Relaxed surfaces of MgAl2O4 (I41/amd)

Miller indices refer to the conventional cell with roughly a = 5.8 Å, c = 23.1 Å. A slab's termination, or an adsorbate's site, needn't be the most stable one. Unless it was free, the lattice is the bulk crystal's, which may come from another functional.

A (110) slab (36 Al, 18 Mg and 72 O atoms), relaxed in r2SCAN with the first 42 atoms held:
126
Lattice="8.129 0 0 -4.0645 11.7707 0 0 0 25.6422" pbc="T T F"
O 6.968 1.002 11.225
O 2.918 4.898 11.239
O 1.147 6.872 11.239
O -2.904 10.768 11.225
Al 5.123 0.871 11.327
O 1.108 3.044 11.278
O 2.957 8.727 11.278
Al -1.058 10.899 11.327
Mg -1.016 2.943 11.369
Al 3.048 2.943 11.369
Al 0.974 5.014 11.412
Al 3.091 6.757 11.412
Mg -3.048 8.828 11.369
Al 1.016 8.828 11.369
O 3.179 0.987 11.5
O 4.989 2.841 11.461
O -0.871 4.883 11.514
O 4.936 6.888 11.514
O -0.924 8.929 11.461
O 0.885 10.784 11.5
Mg 0 0 12.385
O 4.95 0.987 13.271
O 3.14 2.841 13.31
O 0.871 4.883 13.257
O 3.193 6.888 13.257
O 0.924 8.929 13.31
O -0.885 10.784 13.271
Al 3.006 0.871 13.444
Mg 1.016 2.943 13.402
Al 5.081 2.943 13.402
Al -0.974 5.014 13.359
Al 5.038 6.757 13.359
Al -1.016 8.828 13.402
Mg 3.048 8.828 13.402
Al 1.058 10.899 13.444
O 1.161 1.002 13.546
O 7.021 3.044 13.493
O 5.211 4.898 13.532
O -1.147 6.872 13.532
O -2.957 8.727 13.493
O 2.904 10.768 13.546
Mg 2.032 5.885 14.418
O 2.749 1.066 7.035
O 1.314 10.705 7.035
Mg 3.105 2.942 7.061
O -1.236 4.934 7.137
O 5.301 6.84 7.136
Mg 0.96 8.829 7.057
O 5.27 3.095 7.278
O -1.205 8.677 7.277
O 7.278 0.941 7.396
Al 1.046 0.952 7.412
O 0.831 2.849 7.446
O 3.267 4.829 7.381
Al 5.047 5.042 7.425
Al -0.983 6.731 7.425
O 0.797 6.943 7.38
O 3.233 8.922 7.445
O -3.213 10.827 7.396
Al 3.018 10.819 7.412
Al -1.02 3.161 7.463
Al 5.085 8.614 7.461
Mg 4.064 0 8.039
Al 3.068 5.003 9.183
Al 0.997 6.768 9.181
O 0.863 0.986 9.279
O -0.934 2.848 9.32
Mg 5.004 2.912 9.266
Al 1.049 2.96 9.314
O 4.908 4.889 9.265
O -0.843 6.883 9.265
Al 3.015 8.81 9.312
Mg -0.938 8.86 9.264
O 4.998 8.922 9.32
O 3.202 10.783 9.28
Al 7.051 0.884 9.358
Al -2.987 10.886 9.357
O 5.203 0.963 9.467
O 2.943 3.032 9.467
O 1.146 4.902 9.468
O 2.918 6.87 9.469
O 1.122 8.739 9.469
O -1.139 10.807 9.467
Mg -2.031 5.884 10.335
O -1.153 4.915 15.344
Al 2.98 10.917 15.335
Al 1.085 0.884 15.356
O 2.907 0.977 15.361
Mg 3.075 2.929 15.409
Al 7.105 2.96 15.403
O 5.183 3.056 15.393
Al 5.061 4.947 15.442
O -1.1 8.732 15.361
Mg 1.012 8.828 15.365
Al -3.005 8.902 15.367
O 1.16 10.791 15.379
O 0.926 2.849 15.491
O 3.229 4.914 15.543
Al -0.959 6.771 15.459
O 5.239 6.861 15.452
O 3.154 8.951 15.49
O 7.282 0.967 15.553
O 0.855 6.86 15.581
O -3.201 10.79 15.568
Mg 4.077 0.057 16.701
O -0.846 2.877 17.332
Al 1.004 3.137 17.318
Al 3.037 5.003 17.335
Al 3.016 8.796 17.323
Al 7.091 0.958 17.397
O 4.868 4.92 17.45
Al 0.968 6.754 17.375
O -0.901 6.98 17.436
O 4.948 8.841 17.358
Al -2.993 10.875 17.415
O 0.824 0.963 17.476
O 2.858 3.142 17.483
O 1.2 8.626 17.503
Mg -0.799 8.964 17.509
O 3.259 10.74 17.514
Mg 5.072 2.949 17.583
Mg 5.202 6.834 17.554
O 1.235 4.989 17.702
O 3.001 6.898 17.682
O 5.393 1.066 17.768
O -1.293 10.759 17.761

A (001) slab (24 Al, 12 Mg and 48 O atoms), relaxed in r2SCAN:
84
Lattice="8.129 0 0 0 8.129 0 0 0 26.0907" pbc="T T F"
O 3.233 0.761 8.04
O 0.739 3.255 8.038
Mg 7.088 7.109 7.958
Al 7.077 3.081 8.128
O 7.262 5.067 8.074
Al 3.056 7.099 8.129
O 5.045 7.284 8.073
Al 5.022 1.045 8.158
O 6.932 1.051 8.191
O 5.259 2.879 8.18
Al 1.023 5.044 8.159
O 2.857 5.28 8.183
O 1.03 6.953 8.191
Mg 2.975 1.049 9.987
Mg 1.028 2.994 9.983
O 7.017 2.967 10.03
O 2.945 7.039 10.032
Al 7.072 1.044 10.135
O 5.121 1.102 10.061
Al 5.035 3.057 10.075
Mg 7.082 5.042 10.089
O 1.08 5.144 10.063
Al 3.034 5.057 10.078
Al 1.022 7.093 10.141
Mg 5.022 7.103 10.085
O 7.165 7.183 10.129
O 0.887 0.905 10.197
O 3.111 3.134 10.17
O 4.966 4.989 10.2
O 7.207 0.86 12.026
O 2.871 1.15 11.99
O 1.129 2.894 11.983
O 4.917 3.176 12.029
O 3.149 4.944 12.037
O 6.941 5.223 12.03
O 5.199 6.961 12.024
O 0.839 7.228 12.041
Al 1.04 1.062 12.137
Al 2.971 2.996 12.139
Al 5.089 5.114 12.154
Al 7.028 7.049 12.168
Mg 8.123 4.057 13.017
Mg 4.021 8.121 13.017
Al 7.028 1.064 13.866
Al 5.089 3 13.88
Al 2.971 5.118 13.896
Al 1.04 7.051 13.897
O 0.839 0.885 13.993
O 5.199 1.152 14.01
O 6.941 2.891 14.004
O 3.149 3.169 13.997
O 4.917 4.938 14.005
O 2.871 6.964 14.045
O 7.207 7.254 14.008
O 1.129 5.219 14.051
O 4.966 3.125 15.834
O 0.887 7.208 15.837
O 7.165 0.93 15.905
Al 1.022 1.02 15.893
Mg 5.022 1.01 15.949
Mg 7.082 3.072 15.946
O 3.111 4.98 15.864
Al 7.072 7.07 15.899
O 2.945 1.075 16.002
O 1.08 2.97 15.971
Al 3.034 3.056 15.957
Al 5.035 5.057 15.959
O 7.017 5.147 16.004
O 5.121 7.011 15.973
Mg 2.975 7.065 16.047
Mg 1.028 5.119 16.051
O 1.03 1.16 17.843
O 6.932 7.063 17.843
Al 3.056 1.014 17.905
O 2.857 2.833 17.851
Al 1.023 3.069 17.875
Al 7.077 5.032 17.906
O 5.259 5.235 17.854
Al 5.022 7.069 17.876
O 5.045 0.829 17.961
O 7.262 3.047 17.96
O 0.739 4.858 17.996
O 3.233 7.353 17.994
Mg 7.088 1.005 18.076

A (112) slab (36 Al, 18 Mg and 72 O atoms), relaxed in r2SCAN with the first 48 atoms held:
126
Lattice="8.129 0 0 0 12.4527 0 0 0 25.4569" pbc="T T F"
O 3.193 3.573 10.613
Al 5.038 3.731 10.559
O 2.904 9.8 10.613
Al 1.058 9.957 10.559
O 5.211 5.543 11.002
O 0.885 11.77 11.002
Al 7.155 5.378 11.128
Al 7.071 11.604 11.128
O 0.871 5.468 11.267
O 5.225 11.695 11.267
O 7.205 1.057 11.644
O 7.021 7.284 11.644
Al 1.016 1.123 11.764
Mg 5.081 1.123 11.764
Mg 1.016 7.35 11.764
Al 5.081 7.35 11.764
O 2.957 1.189 11.884
O 3.14 7.415 11.884
O 4.936 3.004 12.26
O 1.161 9.231 12.26
Al 3.091 3.095 12.4
Al 3.006 9.321 12.4
O 1.147 2.929 12.526
O 4.95 9.156 12.526
O 7.258 4.9 12.915
O 6.968 11.126 12.915
Al 0.974 4.742 12.969
Al 5.123 10.968 12.969
O 2.918 4.795 13.17
O 3.179 11.021 13.17
O 1.108 0.586 13.631
O 4.989 6.812 13.631
O 4.989 0.334 13.738
Al 3.048 0.46 13.685
Mg 7.113 0.46 13.685
Mg 6.097 3.573 13.685
O 1.108 6.56 13.738
Al 3.048 6.686 13.685
Mg 7.113 6.686 13.685
Mg 0 9.799 13.685
O 2.918 2.351 14.2
O 3.179 8.578 14.2
Al 0.974 2.404 14.401
Al 5.123 8.63 14.401
O 7.258 2.247 14.455
O 6.968 8.473 14.455
O 1.147 4.217 14.844
O 4.95 10.443 14.844
O 4.752 1.038 6.928
O 1.345 7.264 6.928
O 1.346 0.645 7.296
O 4.75 6.871 7.296
Al 3.123 0.799 7.441
Al 2.973 7.026 7.441
Mg 1.009 2.539 7.72
Mg 5.088 8.765 7.72
Al 5.059 2.419 7.982
O 3.113 2.525 8.048
Al 1.038 8.646 7.982
O 2.984 8.751 8.048
O 6.982 2.509 8.106
O 7.244 8.736 8.106
O 0.721 4.328 8.299
O 5.376 10.554 8.299
O 5.264 4.274 8.598
O 0.833 10.501 8.598
Al 7.168 4.307 8.67
Al 7.058 10.533 8.67
Al 5.022 6.097 8.966
Al 1.075 12.324 8.966
O 3.163 6.193 9.071
O 2.934 12.42 9.071
O 6.959 6.095 9.289
O 7.267 12.322 9.289
Mg 1.962 4.812 9.671
Mg 4.135 11.039 9.671
Al 7.128 1.736 9.785
Al 7.098 7.962 9.785
O 0.916 1.639 9.921
Mg 2.995 1.792 9.864
O 5.183 1.914 9.857
O 5.181 7.865 9.921
Mg 3.102 8.018 9.864
O 0.913 8.14 9.857
O 6.961 3.679 10.434
O 7.265 9.905 10.434
Al 3.08 4.065 14.919
Al 3.017 10.292 14.919
O 4.895 4.161 15.037
O 1.202 10.387 15.037
Al 1.003 5.93 15.511
O 2.953 5.987 15.524
Mg 5.083 6.05 15.532
O 3.143 12.213 15.524
Al 5.094 12.156 15.511
Mg 1.014 12.276 15.532
O 7.206 6.121 15.683
O 7.019 12.347 15.683
O 0.888 1.71 16.182
O 5.209 7.936 16.182
Al 7.191 1.833 16.345
Al 7.035 8.059 16.345
O 5.256 1.687 16.465
O 0.841 7.914 16.465
Al 5.083 3.536 16.683
Al 1.014 9.762 16.683
O 3.251 3.553 16.846
O 2.846 9.78 16.846
O 6.875 3.493 17.099
O 7.351 9.719 17.099
O 0.937 5.34 17.303
Al 7.059 5.293 17.349
Al 7.167 11.52 17.349
O 5.16 11.567 17.303
Mg 2.377 1.958 17.351
O 5.164 5.249 17.436
Mg 3.72 8.185 17.351
O 0.933 11.475 17.436
Mg 3.082 5.353 17.593
Mg 3.015 11.58 17.593
Al 5.182 0.751 18.006
Al 0.915 6.978 18.006
O 6.932 0.707 18.184
O 7.293 6.933 18.184
O 3.505 0.857 18.476
O 2.592 7.083 18.476

A (211) slab (48 Al, 24 Mg and 96 O atoms), relaxed in r2SCAN with the first 71 atoms held:
168
Lattice="12.4527 0 0 -3.9799 12.2214 0 0 0 25.5046" pbc="T T F"
Al 6.069 1.92 10.726
O 8.473 7.587 10.678
O 1.912 2.589 10.82
O 7.887 2.691 10.856
O 6.089 8.864 10.878
O -0.138 8.803 11.051
Al 1.768 9.334 11.096
Al 3.731 3.271 11.202
O 5.543 3.746 11.187
Mg 3.573 6.571 11.244
Al 7.995 9.306 11.176
O -0.758 4.001 11.262
O -2.758 10.09 11.269
O 3.468 10.003 11.515
Mg 1.123 4.421 11.563
Al 7.35 4.421 11.563
Al -0.867 10.532 11.563
Al 5.36 10.532 11.563
O 7.251 11.061 11.611
Mg 11.126 2.271 11.883
O 3.004 4.841 11.865
O 9.156 5.096 11.94
Al -1.484 5.571 11.924
O 1.025 10.974 11.858
Al -3.502 11.729 12.031
Al 2.725 11.758 11.951
O 2.384 0.039 12.076
O 4.63 12.2 12.249
O 6.812 6.152 12.271
O 0.334 6.253 12.307
O 6.226 1.255 12.448
Al 8.63 6.922 12.4
O 0 1.159 12.721
O -2.009 7.282 12.711
Mg 1.787 1.934 12.841
Mg 8.013 1.934 12.841
O 4.142 7.528 12.812
Al -0.203 8.044 12.841
Mg 6.023 8.044 12.841
O 7.904 8.561 12.87
O 3.573 2.708 12.961
O 1.603 8.806 12.971
O 9.8 2.612 13.234
Al 3.415 9.166 13.282
O 7.415 3.889 13.433
O -0.741 9.836 13.375
O 5.234 9.937 13.411
O 1.189 3.828 13.606
Al 9.321 4.331 13.731
Al 3.095 4.359 13.652
O 2.89 10.992 13.742
Mg 4.9 1.596 13.799
O -1.431 5.115 13.824
Al 1.077 10.517 13.758
O -3.411 11.247 13.817
O 4.795 5.028 14.071
Al 0.46 5.557 14.119
Al 6.686 5.557 14.119
Mg -1.53 11.667 14.119
Al 4.696 11.667 14.119
O 8.578 6.086 14.167
O 2.351 5.999 14.413
Mg 8.473 9.518 14.438
O 0.351 12.087 14.42
O 10.482 0.121 14.495
Al -0.158 0.596 14.48
Al 4.051 6.783 14.506
Al -2.175 6.754 14.586
O -0.269 7.286 14.631
O 8.139 1.177 14.826
O 5.957 7.225 14.804
O 8.335 4.238 7.206
Al 9.894 5.076 7.532
O -0.656 5.275 7.551
O 5.437 5.358 7.591
Mg 7.336 5.993 7.551
O 9.2 6.626 7.642
O 4.745 0.554 7.718
O 2.721 6.641 7.739
Mg -1.004 12.091 7.683
Al 0.972 6.041 7.9
Al 4.637 6.833 8.181
O 8.932 1.808 8.419
O 0.582 7.654 8.444
O 6.381 7.713 8.371
O 2.438 1.544 8.522
O 4.123 8.646 8.47
Al 4.361 2.043 8.623
O -2.081 9.23 8.575
O -0.141 2.833 8.73
Al 2.388 8.219 8.698
Mg 1.979 11.693 8.717
Al 10.579 2.308 8.847
O 6.065 2.741 8.847
Al 7.958 3.342 8.75
O 10.054 3.998 9.008
Mg -0.246 9.327 8.985
Al 1.645 3.096 9.097
Al 5.756 9.238 9.106
O 3.635 3.666 9.154
Mg 9.805 7.454 9.23
O 1.67 9.864 9.176
Al 5.389 4.526 9.254
O 7.86 10.134 9.307
Al -0.754 4.572 9.441
O 1.115 4.935 9.404
Al -2.803 10.505 9.481
O 7.237 4.938 9.653
O 5.5 11.045 9.689
O -0.999 11.285 9.692
O 4.81 6.175 9.873
Al 7.25 11.731 9.947
O 0.629 0.005 10.061
Mg 8.659 0.793 10.116
O -1.3 6.193 10.139
O 6.768 0.278 10.208
O 10.666 1.185 10.209
Mg 6.69 6.843 10.241
Al 2.459 0.777 10.331
O 4.244 1.542 10.416
Mg 0.443 6.984 10.404
O 2.265 7.72 10.436
O 1.685 1.282 14.761
Al 9.945 1.952 15.011
O 3.561 8.491 15.036
O -0.682 2.281 15.209
O 5.435 2.57 15.342
O 9.69 8.331 15.307
O 9.233 3.553 15.434
Al 1.074 3.119 15.493
Mg 7.354 3.08 15.485
Mg 5.359 9.279 15.465
O 2.949 3.887 15.616
O 0.821 9.936 15.632
O 7.086 9.959 15.805
O 0.594 4.859 15.868
O 6.596 4.915 15.857
O 4.704 11.139 15.94
Al 4.775 4.18 16.003
Mg 1.92 8.457 16.074
Mg -1.159 9.287 16.059
O -1.437 11.245 16.146
Al 2.304 5.542 16.24
Al 6.648 11.606 16.177
Al 0.458 11.664 16.179
O 10.243 6.025 16.309
O 12.298 0.137 16.442
O 4.291 6.038 16.391
Al 6.326 6.525 16.499
Al 7.887 0.51 16.552
Al 2.005 0.727 16.552
O 6.083 0.027 16.698
O 9.888 0.973 16.796
O 3.769 0.946 17.012
Al 5.383 1.78 16.995
Mg -0.367 6.504 16.978
Al 9.389 7.481 16.959
Al 11.759 1.861 17.087
O 1.141 2.201 17.078
O 1.6 6.9 17.086
Mg 9.756 4.318 17.23
O 7.634 7.356 17.191
O 7.268 2.049 17.296
O -1.508 8.11 17.586
O 5.091 3.459 17.667
O 11.145 3.21 17.912
Mg 6.91 3.656 18.366
O 8.329 4.81 18.402
